Relaxed surfaces of Ni3SbAs (P-6m2)

Miller indices refer to the conventional cell with roughly a = 3.9 Å, c = 5.2 Å. A slab's termination, or an adsorbate's site, needn't be the most stable one. Unless it was free, the lattice is the bulk crystal's, which may come from another functional.

A (0001) slab (4 As, 12 Ni and 4 Sb atoms), relaxed in RPBE with the first 11 atoms held:
20
Lattice="4.0016 0 0 0 6.931 0 0 0 25.1247" pbc="T T F"
Sb 2.001 5.715 5.93
Ni 0 6.834 7.367
Ni 2.001 3.61 7.492
As 2.001 1.238 7.784
As 0 4.594 8.405
Ni 0 2.243 8.63
Ni 2.001 5.897 8.686
Ni 0 0 9.989
Ni 2.001 3.465 9.989
Sb 0 2.31 11.312
Sb 2.001 5.776 11.312
Ni 0 0.019 12.542
Ni 2.001 3.438 12.55
Ni 0 2.435 13.91
Ni 2.001 5.704 13.953
As 2.001 1.129 14.198
As 0 4.703 14.816
Ni 0 0.138 15.069
Ni 2.001 3.373 15.208
Sb 0 2.242 16.65

A (0001) slab with H added as an adsorbate (8 As, 1 H, 24 Ni and 8 Sb atoms), relaxed in RPBE with the first 22 atoms held:
41
Lattice="4.0016 6.931 0 -4.0016 6.931 0 0 0 25.1247" pbc="T T F"
Sb -2.001 5.715 5.93
Sb 2.001 5.715 5.93
Ni 0 6.834 7.367
Ni 0 13.765 7.367
Ni -2.001 3.61 7.492
Ni 2.001 3.61 7.492
As -2.001 8.169 7.784
As 2.001 8.169 7.784
As 0 4.594 8.405
As 0 11.525 8.405
Ni 0 2.243 8.63
Ni 0 9.174 8.63
Ni -2.001 5.897 8.686
Ni 2.001 5.897 8.686
Ni 0 0 9.989
Ni -2.001 3.465 9.989
Ni 2.001 3.465 9.989
Ni 0 6.931 9.989
Sb 0 2.31 11.312
Sb -2.001 5.776 11.312
Sb 2.001 5.776 11.312
Sb 0 9.241 11.312
Ni 0 0.016 12.544
Ni 0.001 6.98 12.588
Ni -1.995 10.355 12.554
Ni 1.995 10.355 12.554
Ni 0 2.445 13.896
Ni -1.981 5.695 13.941
Ni 1.983 5.695 13.941
Ni 0 9.374 13.944
As -2.004 8.058 14.135
As 2.005 8.058 14.134
As 0.001 11.673 14.744
As 0.001 4.693 14.852
Ni 0.001 0.158 15.059
Ni 0 7.078 15.138
Ni -1.998 10.279 15.216
Ni 1.999 10.279 15.216
Sb 0.001 2.24 16.654
H 0.003 7.224 16.691
Sb 0.001 9.271 16.707

A (0001) slab with H added as an adsorbate (8 As, 1 H, 24 Ni and 8 Sb atoms), relaxed in RPBE with the first 22 atoms held:
41
Lattice="4.0016 6.931 0 -4.0016 6.931 0 0 0 25.1247" pbc="T T F"
Sb -2.001 5.715 5.93
Sb 2.001 5.715 5.93
Ni 0 6.834 7.367
Ni 0 13.765 7.367
Ni -2.001 3.61 7.492
Ni 2.001 3.61 7.492
As -2.001 8.169 7.784
As 2.001 8.169 7.784
As 0 4.594 8.405
As 0 11.525 8.405
Ni 0 2.243 8.63
Ni 0 9.174 8.63
Ni -2.001 5.897 8.686
Ni 2.001 5.897 8.686
Ni 0 0 9.989
Ni -2.001 3.465 9.989
Ni 2.001 3.465 9.989
Ni 0 6.931 9.989
Sb 0 2.31 11.312
Sb -2.001 5.776 11.312
Sb 2.001 5.776 11.312
Sb 0 9.241 11.312
Ni 0.018 0.036 12.545
Ni -0.011 6.947 12.549
Ni 2.008 10.349 12.568
Ni -2.01 10.355 12.56
Ni -2.025 5.687 13.945
Ni 2.025 5.749 13.933
Ni 0.011 9.428 13.939
Ni -0.019 2.474 13.954
As -1.996 8.08 14.073
As 1.996 8.09 14.188
As 0.011 4.761 14.693
As -0.011 11.677 14.887
Ni 0.013 0.167 15.057
Ni -0.024 7.112 15.059
Ni 1.977 3.433 15.209
Ni 1.984 10.31 15.331
Sb 0.239 2.147 16.7
Sb -0.122 9.169 16.655
H -1.474 3.192 16.802

A (0001) slab with O added as an adsorbate (8 As, 24 Ni, 1 O and 8 Sb atoms), relaxed in RPBE with the first 22 atoms held:
41
Lattice="4.0016 6.931 0 -4.0016 6.931 0 0 0 25.1247" pbc="T T F"
Sb -2.001 5.715 5.93
Sb 2.001 5.715 5.93
Ni 0 6.834 7.367
Ni 0 13.765 7.367
Ni -2.001 3.61 7.492
Ni 2.001 3.61 7.492
As -2.001 8.169 7.784
As 2.001 8.169 7.784
As 0 4.594 8.405
As 0 11.525 8.405
Ni 0 2.243 8.63
Ni 0 9.174 8.63
Ni -2.001 5.897 8.686
Ni 2.001 5.897 8.686
Ni 0 0 9.989
Ni -2.001 3.465 9.989
Ni 2.001 3.465 9.989
Ni 0 6.931 9.989
Sb 0 2.31 11.312
Sb -2.001 5.776 11.312
Sb 2.001 5.776 11.312
Sb 0 9.241 11.312
Ni 0 6.94 12.543
Ni 0 0.054 12.606
Ni -2.023 10.351 12.557
Ni 2.023 10.351 12.557
Ni -2.021 5.71 13.926
Ni 2.021 5.71 13.926
Ni 0 9.344 13.866
Ni 0 2.406 13.981
As -1.998 8.06 14.196
As 1.998 8.06 14.196
As 0 4.725 14.61
As 0 11.568 14.757
Ni 0 0.02 15.132
Ni 0 7.076 15.067
Ni -2 10.291 15.21
Ni 2 10.291 15.21
Sb 0 9.172 16.644
O 0 0.666 16.889
Sb 0 2.632 16.887

A (0001) slab with O added as an adsorbate (8 As, 24 Ni, 1 O and 8 Sb atoms), relaxed in RPBE with the first 22 atoms held:
41
Lattice="4.0016 6.931 0 -4.0016 6.931 0 0 0 25.1247" pbc="T T F"
Sb -2.001 5.715 5.93
Sb 2.001 5.715 5.93
Ni 0 6.834 7.367
Ni 0 13.765 7.367
Ni -2.001 3.61 7.492
Ni 2.001 3.61 7.492
As -2.001 8.169 7.784
As 2.001 8.169 7.784
As 0 4.594 8.405
As 0 11.525 8.405
Ni 0 2.243 8.63
Ni 0 9.174 8.63
Ni -2.001 5.897 8.686
Ni 2.001 5.897 8.686
Ni 0 0 9.989
Ni -2.001 3.465 9.989
Ni 2.001 3.465 9.989
Ni 0 6.931 9.989
Sb 0 2.31 11.312
Sb -2.001 5.776 11.312
Sb 2.001 5.776 11.312
Sb 0 9.241 11.312
Ni -3.963 6.972 12.545
Ni -0.038 6.972 12.545
Ni 2.001 10.274 12.584
Ni -2.001 10.356 12.586
Ni -2.001 5.685 13.898
Ni 2.001 5.824 13.911
Ni 0.034 2.506 14.006
As -2.001 8.059 14.024
Ni -0.034 9.437 14.006
As 2.001 8.156 14.179
As -0.017 4.793 14.756
As 0.017 11.724 14.756
Ni 0.055 0.178 15.051
Ni -0.055 7.109 15.051
Ni 2.001 3.637 15.198
Ni 2.001 10.362 15.297
Sb -0.007 2.079 16.731
Sb 0.007 9.01 16.731
O -2.001 9.778 16.991

A (0001) slab (8 As, 24 Ni and 8 Sb atoms), relaxed in RPBE with the first 22 atoms held:
40
Lattice="4.0016 6.931 0 -4.0016 6.931 0 0 0 25.1247" pbc="T T F"
Sb -2.001 5.715 5.93
Sb 2.001 5.715 5.93
Ni 0 6.834 7.367
Ni 0 13.765 7.367
Ni -2.001 3.61 7.492
Ni 2.001 3.61 7.492
As -2.001 8.169 7.784
As 2.001 8.169 7.784
As 0 4.594 8.405
As 0 11.525 8.405
Ni 0 2.243 8.63
Ni 0 9.174 8.63
Ni -2.001 5.897 8.686
Ni 2.001 5.897 8.686
Ni 0 0 9.989
Ni -2.001 3.465 9.989
Ni 2.001 3.465 9.989
Ni 0 6.931 9.989
Sb 0 2.31 11.312
Sb -2.001 5.776 11.312
Sb 2.001 5.776 11.312
Sb 0 9.241 11.312
Ni 0 0.022 12.544
Ni 0 6.953 12.545
Ni -2.001 10.364 12.552
Ni 2.001 10.364 12.552
Ni 0 2.43 13.913
Ni 0 9.364 13.913
Ni -2.001 5.695 13.956
Ni 2.001 5.695 13.956
As -2 8.05 14.182
As 2 8.05 14.182
As 0 4.695 14.832
As 0 11.629 14.831
Ni 0 0.129 15.067
Ni 0 7.059 15.068
Ni -2 10.289 15.212
Ni 2 10.289 15.212
Sb 0 2.232 16.654
Sb 0 9.159 16.654
